Relaxed structures from a DFT study of the aqueous equilibrium [Pt(NH3)2(H2O)2]²⁺ + NH3 ⇌ [Pt(NH3)3(H2O)]²⁺ + H2O

They can include metastable forms and fragments. Learned potentials proposed many of the starting structures.

A dissolved species (11 H, 3 N, 1 O and 1 Pt atoms, charge +2, singlet), relaxed in B3LYP-D4 in a continuum of water:
16
pbc="F F F"
Pt -0.074 0.039 0.109
N 1.555 -0.536 -0.961
H 2.438 -0.432 -0.448
H 1.65 0.01 -1.825
H 1.487 -1.523 -1.236
N -1.268 -0.274 -1.551
H -2.262 -0.161 -1.328
H -1.155 -1.217 -1.941
H -1.057 0.389 -2.306
N 1.089 0.367 1.781
H 1.619 -0.466 2.06
H 1.771 1.12 1.636
H 0.512 0.638 2.584
O -1.727 0.63 1.244
H -2.138 1.451 0.917
H -2.44 -0.034 1.266

A dissolved species (11 H, 3 N, 1 O and 1 Pt atoms, charge +2, singlet), relaxed in B3LYP-D4 in a continuum of water:
16
pbc="F F F"
Pt 0.02 0.08 -0.105
N -0.437 -0.617 1.748
H -1.33 -0.24 2.085
H 0.281 -0.344 2.43
H -0.514 -1.64 1.793
N -0.4 2.006 0.513
H 0.171 2.293 1.316
H -1.382 2.121 0.787
H -0.219 2.68 -0.239
N 0.446 -1.836 -0.752
H 0.785 -1.843 -1.72
H 1.169 -2.287 -0.18
H -0.381 -2.443 -0.723
O 0.477 0.866 -1.989
H -0.084 0.507 -2.7
H 1.397 0.698 -2.264

A dissolved species with 12 outer waters (35 H, 3 N, 13 O and 1 Pt atoms, charge +2, singlet), relaxed in B3LYP-D4 in a continuum of water:
52
pbc="F F F"
Pt 0.338 -0.527 -1.021
N 2.004 -1.216 -1.973
H 2.881 -1.013 -1.451
H 2.092 -0.786 -2.9
H 1.973 -2.23 -2.124
N -0.76 -2.064 -1.855
H -1.771 -1.96 -1.687
H -0.485 -2.978 -1.482
H -0.633 -2.091 -2.88
N 1.417 1.034 -0.193
H 2.067 0.7 0.533
H 1.973 1.54 -0.888
H 0.794 1.717 0.247
O -1.347 0.205 -0.051
H -1.974 0.605 -0.723
H -1.855 -0.542 0.397
O 3.259 2.186 3.373
H 3.887 2.827 3.007
H 2.378 2.618 3.293
O 0.777 -1.376 2.423
H 0.582 -1.646 1.51
H 0.245 -0.553 2.545
O -2.936 1.041 -2.003
H -2.299 1.132 -2.751
H -3.43 1.873 -1.957
O -0.411 -1.631 -4.779
H -0.619 -0.688 -4.599
H -1.13 -1.94 -5.351
O -2.703 -1.705 1.152
H -2.181 -2.513 1.266
H -2.843 -1.341 2.067
O -0.861 0.972 -3.812
H -0.556 1.762 -4.285
H -0.214 0.838 -3.091
O -0.742 0.935 2.613
H -0.965 0.973 1.662
H -0.272 1.774 2.822
O -2.849 -0.518 3.583
H -2.137 0.132 3.369
H -3.646 0.014 3.734
O 3.253 -0.204 1.989
H 3.26 0.644 2.493
H 2.404 -0.654 2.214
O 0.684 3.25 3.181
H 0.582 3.926 2.491
H 0.406 3.69 4.001
O -3.827 -1.611 -1.478
H -3.626 -1.661 -0.523
H -3.646 -0.677 -1.711
O 4.38 -0.561 -0.46
H 5.058 -1.251 -0.394
H 4.029 -0.451 0.458
